Relaxed point defects in MgBeSi2As4 (I-4)

Each is one defect in a periodic cell, named by the atoms that it adds and removes. Nearby atoms may have rearranged, and its site needn't be the most stable one. Unless it was free, the lattice is the bulk crystal's, which may come from another functional.

Ni in place of one Si atom (As24Be6Mg6NiSi11, charge -2, atomic moments summing to 1.5 μB), loosely relaxed in r2SCAN:
48
Lattice="2.7882 -8.3646 -5.4421 2.7882 8.3646 -5.4421 8.3646 -2.7882 5.4421" pbc="T T T"
Be 5.62 -2.815 -8.137
Be 5.567 2.791 -8.11
As 6.882 -4.293 -6.963
As 4.311 -1.381 -6.93
As 9.883 -1.323 -6.887
As 6.846 1.339 -6.835
As 4.301 4.247 -6.831
Si 5.577 -5.519 -5.482
Mg 8.335 -2.852 -5.515
Mg 2.789 -8.349 -5.434
Mg 2.795 -2.782 -5.44
Si 5.529 -0.042 -5.409
Mg 2.845 2.71 -5.377
Mg 8.296 2.838 -5.328
As 6.902 -6.847 -4.016
As 4.202 -4.308 -3.972
As 9.818 -4.317 -4.033
As 6.942 -1.334 -4.002
As 12.49 -1.278 -3.969
As 9.802 1.27 -3.964
As 4.234 6.888 -3.979
As 4.232 1.184 -3.926
As 6.929 4.395 -3.884
Ni 5.581 2.774 -2.878
Be 2.744 -0.034 -2.778
Si 5.574 -8.337 -2.703
Be 8.355 -5.571 -2.743
Si 5.558 -2.789 -2.722
Si 11.15 -2.828 -2.73
Be 8.344 -0.02 -2.681
Si 11.142 2.77 -2.681
As 9.656 -7.013 -1.467
As 9.66 -1.472 -1.45
As 4.056 -1.422 -1.474
As 1.492 1.445 -1.463
As 7.075 1.482 -1.536
As 7.047 -4.157 -1.444
As 9.656 4.139 -1.44
Mg 5.603 0.063 -0.075
Si 8.369 -8.341 0.012
Si 8.344 -2.797 -0.003
Si 8.365 2.717 -0.047
Si 2.854 -2.758 0.05
As 7.034 -1.454 1.426
As 9.753 1.51 1.442
As 9.663 -4.107 1.45
Be 5.625 -2.727 2.691
Si 8.4 0.019 2.7

Ni in place of one Si atom (As24Be6Mg6NiSi11), loosely relaxed in r2SCAN:
48
Lattice="2.7882 -8.3646 -5.4421 2.7882 8.3646 -5.4421 8.3646 -2.7882 5.4421" pbc="T T T"
Be 5.611 -2.793 -8.208
As 4.506 -1.13 -7.051
As 6.612 1.141 -7.099
As 9.833 -1.303 -6.951
As 6.877 -4.186 -6.863
As 4.246 4.134 -6.916
Mg 2.948 -2.608 -5.507
Mg 8.148 2.589 -5.517
Si 5.555 5.452 -5.452
Si 5.571 -5.529 -5.439
Mg 8.259 -2.592 -5.391
Ni 5.612 -0.014 -5.399
Mg 2.894 2.634 -5.338
As 12.442 -1.228 -4.11
As 4.226 6.786 -4.085
As 6.897 -6.837 -4.002
As 4.224 -4.239 -4.003
As 9.786 -4.221 -4.014
As 9.75 1.275 -4.006
As 6.912 4.207 -3.984
As 6.8 -1.122 -3.79
As 4.377 1.116 -3.816
Si 5.526 -8.401 -2.836
Be 2.729 -5.565 -2.844
Si 11.167 -2.729 -2.788
Be 8.36 -5.536 -2.728
Si 11.131 2.751 -2.73
Be 8.341 5.553 -2.735
Si 5.568 -2.79 -2.646
Be 2.785 -0.03 -2.638
Be 8.389 0.005 -2.61
Si 5.597 2.761 -2.621
As 9.693 -6.926 -1.462
As 1.503 1.487 -1.45
As 9.653 4.139 -1.467
As 7.024 -4.21 -1.396
As 4.031 -1.512 -1.378
As 9.671 -1.487 -1.395
As 7.118 1.457 -1.35
Si 8.324 -8.284 -0.074
Si 8.351 -2.839 0.037
Mg 5.558 -0.022 0.018
Si 8.392 2.831 0.032
As 9.724 -4.101 1.48
As 7.016 -1.516 1.466
As 9.738 1.497 1.452
Si 8.359 0.018 2.721
Mg 8.368 -2.78 5.424

Ni in place of one Si atom (As24Be6Mg6NiSi11, charge +2), relaxed in r2SCAN:
48
Lattice="2.7882 -8.3646 -5.4421 2.7882 8.3646 -5.4421 8.3646 -2.7882 5.4421" pbc="T T T"
Be 5.641 -2.833 -8.17
As 4.503 -1.15 -6.973
As 6.658 1.169 -7.011
As 9.866 -1.329 -6.914
As 4.248 4.183 -6.916
As 6.882 -4.202 -6.83
Mg 2.903 -2.673 -5.489
Mg 8.2 2.679 -5.467
Si 5.579 -5.575 -5.425
Mg 8.332 -2.668 -5.385
Ni 5.594 0.028 -5.375
Mg 2.83 2.688 -5.395
Si 5.531 5.504 -5.447
As 12.485 -1.26 -4.066
As 6.912 -6.855 -3.977
As 4.205 -4.29 -4.004
As 9.813 -4.267 -3.981
As 9.78 1.267 -4.031
As 6.89 4.27 -3.988
As 4.203 6.841 -4.028
As 6.793 -1.18 -3.863
As 4.314 1.166 -3.86
Si 5.571 -8.41 -2.782
Be 2.718 -5.559 -2.793
Si 11.154 -2.735 -2.767
Si 11.122 2.763 -2.753
Be 8.361 -5.554 -2.711
Si 5.523 -2.816 -2.671
Be 2.74 -0.062 -2.679
Be 8.387 0.041 -2.678
Si 5.603 2.786 -2.648
As 9.699 -6.961 -1.457
As 1.522 1.47 -1.473
As 9.642 4.13 -1.494
As 7.027 -4.193 -1.421
As 4.022 -1.469 -1.411
As 9.63 -1.474 -1.433
As 7.111 1.452 -1.403
Si 8.359 -8.311 -0.055
Si 8.326 -2.817 0.018
Mg 5.566 -0.01 0.007
Si 8.4 2.813 0.014
As 9.708 -4.092 1.44
As 7.012 -1.501 1.459
As 9.745 1.512 1.466
Be 5.568 -2.795 2.701
Si 8.372 0.007 2.707
Mg 8.363 -2.789 5.394

Ni in place of one Si atom (As24Be6Mg6NiSi11, charge -4), relaxed in r2SCAN:
48
Lattice="2.7882 -8.3646 -5.4421 2.7882 8.3646 -5.4421 8.3646 -2.7882 5.4421" pbc="T T T"
Be 5.621 -2.816 -8.107
Be 5.551 2.781 -8.09
As 6.864 -4.279 -6.977
As 4.316 -1.388 -6.937
As 9.883 -1.346 -6.902
As 6.848 1.313 -6.85
As 4.302 4.26 -6.828
Si 5.579 -5.465 -5.492
Mg 8.324 -2.885 -5.527
Mg 2.793 -2.789 -5.451
Si 5.483 -0.005 -5.391
Mg 2.858 2.68 -5.4
Mg 8.277 2.835 -5.332
As 6.91 -6.844 -4.059
As 9.848 -4.356 -4.074
As 4.162 -4.323 -3.955
As 6.936 -1.333 -4.027
As 12.488 -1.291 -3.982
As 9.798 1.253 -3.976
As 4.247 6.874 -3.987
As 4.309 1.313 -3.909
As 6.89 4.304 -3.866
Be 8.37 -5.586 -2.77
Be 2.818 0.031 -2.818
Si 5.59 -8.337 -2.729
Si 11.151 -2.86 -2.745
Si 5.547 -2.786 -2.738
Be 8.367 -0.064 -2.676
Ni 5.612 2.781 -2.668
Si 11.154 2.774 -2.694
As 7.158 1.447 -1.594
As 9.667 -7.031 -1.492
As 7.048 -4.182 -1.469
As 9.665 -1.498 -1.475
As 4.062 -1.409 -1.492
As 1.517 1.445 -1.469
As 9.661 4.134 -1.449
Mg 5.638 0.099 -0.142
Si 8.405 2.644 -0.071
Si 8.367 -8.343 -0.008
Si 8.343 -2.815 -0.018
Mg 0.022 0.008 -0.008
Si 2.906 -2.784 0.068
As 9.686 -4.09 1.446
As 7.016 -1.469 1.405
As 9.809 1.501 1.443
Be 5.597 -2.776 2.654
Si 8.429 -0.002 2.67

Ni in place of one Si atom (As24Be6Mg6NiSi11, charge -3, atomic moments summing to 0.8 μB), relaxed in r2SCAN:
48
Lattice="2.7882 -8.3646 -5.4421 2.7882 8.3646 -5.4421 8.3646 -2.7882 5.4421" pbc="T T T"
Be 5.595 -2.788 -8.119
Be 5.563 2.784 -8.097
As 6.822 -4.262 -6.984
As 4.303 -1.37 -6.93
As 9.89 -1.334 -6.908
As 6.858 1.333 -6.837
As 4.304 4.246 -6.825
Si 5.558 -5.493 -5.498
Mg 8.331 -2.877 -5.549
Mg 2.796 -2.787 -5.449
Si 5.521 -0.027 -5.393
Mg 2.864 2.687 -5.373
Mg 8.299 2.837 -5.324
As 6.9 -6.842 -4.051
As 9.839 -4.341 -4.074
As 4.185 -4.316 -3.96
As 6.946 -1.352 -4.017
As 12.499 -1.289 -3.984
As 9.816 1.253 -3.977
As 4.248 6.88 -3.984
As 4.288 1.243 -3.908
As 6.906 4.326 -3.876
Be 8.369 -5.58 -2.774
Be 2.796 -0.012 -2.801
Si 5.58 -8.336 -2.718
Si 5.563 -2.798 -2.725
Si 11.155 -2.844 -2.747
Be 8.389 -0.074 -2.686
Ni 5.586 2.772 -2.688
Si 11.16 2.765 -2.693
As 7.166 1.434 -1.6
As 9.669 -7.024 -1.492
As 7.06 -4.178 -1.46
As 9.682 -1.495 -1.461
As 4.068 -1.43 -1.479
As 1.5 1.437 -1.481
As 9.669 4.137 -1.461
Mg 5.626 0.1 -0.138
Si 8.397 2.675 -0.08
Si 8.38 -8.349 -0.009
Si 8.348 -2.807 -0.018
Mg 0.018 0.003 -0.006
Si 2.885 -2.78 0.071
As 9.676 -4.1 1.443
As 7.02 -1.455 1.398
As 9.78 1.508 1.439
Be 5.607 -2.761 2.651
Si 8.412 0.006 2.671

Ni in place of one Si atom (As24Be6Mg6NiSi11, charge -1, atomic moments summing to 0.7 μB), relaxed in r2SCAN:
48
Lattice="2.7882 -8.3646 -5.4421 2.7882 8.3646 -5.4421 8.3646 -2.7882 5.4421" pbc="T T T"
Be 5.55 -2.795 -8.208
As 4.388 -1.257 -7.002
As 6.737 1.258 -6.993
As 6.861 -4.193 -6.901
As 9.833 -1.299 -6.947
As 4.285 4.166 -6.913
Mg 2.886 -2.683 -5.527
Mg 8.25 2.679 -5.519
Mg 2.801 -8.349 -5.443
Si 5.587 -5.532 -5.448
Mg 8.236 -2.599 -5.425
Ni 5.582 -0.041 -5.441
Mg 2.922 2.622 -5.389
Si 5.553 5.503 -5.426
As 9.77 -4.227 -4.059
As 12.466 -1.247 -4.054
As 6.93 -6.843 -4.032
As 4.237 -4.239 -4.017
As 9.781 1.281 -4.009
As 6.921 4.234 -3.986
As 4.23 6.828 -4.029
As 4.396 1.117 -3.861
As 6.792 -1.113 -3.835
Si 5.529 -8.32 -2.782
Be 2.817 -5.579 -2.797
Be 8.374 -5.546 -2.76
Si 11.181 -2.806 -2.773
Si 5.588 -2.783 -2.677
Be 2.814 -0.022 -2.659
Si 5.594 2.765 -2.654
Si 11.151 2.758 -2.725
Be 8.344 5.564 -2.731
Be 8.392 -0.004 -2.648
As 9.673 -6.974 -1.483
As 1.515 1.476 -1.46
As 9.665 4.142 -1.463
As 7.076 -4.178 -1.428
As 4.048 -1.509 -1.392
As 9.689 -1.49 -1.433
As 7.128 1.46 -1.391
Si 8.346 -8.325 -0.053
Si 8.383 -2.826 0.018
Mg 5.582 -0.017 -0.013
Si 8.389 2.821 0.014
As 7.025 -1.523 1.447
As 9.744 1.464 1.403
As 9.74 -4.101 1.471
Si 8.371 0.006 2.701

Ni in place of one Si atom (As24Be6Mg6NiSi11, charge +1, atomic moments summing to 0.7 μB), relaxed in r2SCAN:
48
Lattice="2.7882 -8.3646 -5.4421 2.7882 8.3646 -5.4421 8.3646 -2.7882 5.4421" pbc="T T T"
Be 5.621 -2.814 -8.199
As 6.638 1.149 -7.068
As 4.499 -1.145 -7.023
As 6.876 -4.2 -6.857
As 9.848 -1.325 -6.939
As 4.243 4.149 -6.917
Mg 2.918 -2.654 -5.505
Mg 8.18 2.628 -5.498
Si 5.541 5.475 -5.459
Si 5.57 -5.558 -5.446
Mg 8.295 -2.639 -5.399
Ni 5.601 0.005 -5.393
Mg 2.854 2.658 -5.369
As 12.46 -1.25 -4.093
As 4.213 6.807 -4.071
As 6.898 -6.85 -3.999
As 4.213 -4.274 -4.012
As 9.793 -4.251 -4.003
As 9.764 1.263 -4.021
As 6.901 4.231 -3.998
As 6.796 -1.161 -3.83
As 4.345 1.136 -3.838
Si 5.55 -8.418 -2.822
Be 2.718 -5.564 -2.825
Si 11.152 -2.734 -2.786
Be 8.355 -5.554 -2.729
Si 5.54 -2.813 -2.664
Be 2.753 -0.052 -2.664
Si 11.124 2.751 -2.742
Be 8.344 5.551 -2.744
Be 8.387 0.018 -2.648
Si 5.601 2.775 -2.64
As 9.689 -6.953 -1.466
As 1.503 1.472 -1.47
As 9.643 4.128 -1.485
As 7.025 -4.207 -1.417
As 4.025 -1.494 -1.401
As 9.646 -1.489 -1.414
As 7.108 1.448 -1.38
Si 8.338 -8.305 -0.07
Si 8.335 -2.837 0.026
Mg 5.559 -0.024 0.01
Si 8.391 2.817 0.016
As 9.714 -4.107 1.456
As 7.01 -1.518 1.457
As 9.735 1.5 1.456
Si 8.357 0.007 2.707
Mg 8.36 -2.79 5.4

B in place of one Si atom (As24BBe6Mg6Si11, charge +1), loosely relaxed in r2SCAN:
48
Lattice="2.7882 -8.3646 -5.4421 2.7882 8.3646 -5.4421 8.3646 -2.7882 5.4421" pbc="T T T"
Be 5.573 -2.745 -8.105
Si 8.306 0.013 -8.135
Be 5.579 2.76 -8.133
As 6.874 -4.244 -6.89
As 9.828 -1.334 -6.874
As 4.273 4.204 -6.872
As 4.378 -1.234 -6.79
As 6.757 1.258 -6.805
B 5.575 0.025 -5.635
Si 5.565 -5.583 -5.46
Mg 2.807 -8.346 -5.445
Mg 8.319 -2.74 -5.381
Mg 2.799 2.737 -5.383
Si 5.55 5.582 -5.445
As 6.67 -1.017 -4.077
As 4.466 1.05 -4.073
As 6.877 -6.854 -3.964
As 4.19 -4.31 -4.003
As 9.822 -4.276 -3.958
As 12.495 -1.258 -3.985
As 9.793 1.312 -4.021
As 6.935 4.306 -4.003
As 4.213 6.854 -3.969
Si 5.524 -2.741 -2.807
Be 2.803 -0.021 -2.806
Be 8.337 0.049 -2.787
Si 5.613 2.77 -2.767
Be 8.353 -5.568 -2.744
Si 11.203 -2.782 -2.694
Si 11.134 2.786 -2.724
Be 8.345 5.58 -2.717
As 9.639 -7.013 -1.464
As 7.048 -4.083 -1.524
As 4.045 -1.437 -1.455
As 9.638 -1.428 -1.463
As 1.525 1.433 -1.509
As 7.082 1.441 -1.432
As 9.649 4.15 -1.447
Mg 5.539 -5.57 -0.084
Mg 11.173 -5.549 -0.05
Si 8.36 -8.355 -0.013
Si 8.334 -2.779 -0.032
Mg 5.543 0.009 0.018
Si 8.379 2.806 -0.004
As 9.683 -4.086 1.428
As 7.002 -1.51 1.457
As 9.72 1.529 1.498
Si 8.352 0.003 2.708

B in place of one Si atom (As24BBe6Mg6Si11, charge -1), loosely relaxed in r2SCAN:
48
Lattice="2.7882 -8.3646 -5.4421 2.7882 8.3646 -5.4421 8.3646 -2.7882 5.4421" pbc="T T T"
Be 5.618 -2.839 -8.152
Si 8.365 -0.005 -8.164
As 9.865 -1.351 -6.897
As 4.312 -1.317 -6.879
As 6.876 1.35 -6.888
As 4.296 4.218 -6.893
Si 5.638 -5.571 -5.5
Mg 8.317 -2.831 -5.499
Mg 2.802 -2.784 -5.445
Si 11.145 0.002 -5.44
Si 5.567 0.062 -5.386
Mg 2.827 2.758 -5.378
Mg 8.328 2.826 -5.391
Si 5.594 5.51 -5.386
As 6.928 -6.884 -4.01
As 4.279 -4.296 -4.027
As 9.796 -4.278 -4
As 6.931 -1.292 -4.007
As 12.494 -1.28 -3.991
As 9.814 1.298 -3.99
As 4.234 6.852 -3.998
As 4.359 1.412 -3.859
As 6.787 4.142 -3.864
Be 2.814 -5.572 -2.731
Be 8.359 -5.583 -2.729
Si 5.586 -2.785 -2.717
Si 11.146 -2.781 -2.713
Be 2.854 0.046 -2.715
Be 8.311 0.058 -2.706
B 5.572 2.785 -2.715
Be 8.301 5.506 -2.74
As 6.934 1.567 -1.582
As 4.199 4.001 -1.591
As 9.651 -7.027 -1.454
As 1.497 1.44 -1.454
As 9.644 4.123 -1.451
As 7.079 -4.141 -1.443
As 4.071 -1.485 -1.422
As 9.641 -1.418 -1.436
Mg 5.614 0.023 -0.056
Si 8.371 -2.789 0.009
Si 8.295 2.772 -0.05
Mg 11.148 5.569 0.003
As 6.987 -1.529 1.44
As 9.663 1.504 1.426
As 9.74 -4.053 1.464
Si 8.382 -5.57 2.729
Si 8.351 -0.019 2.709
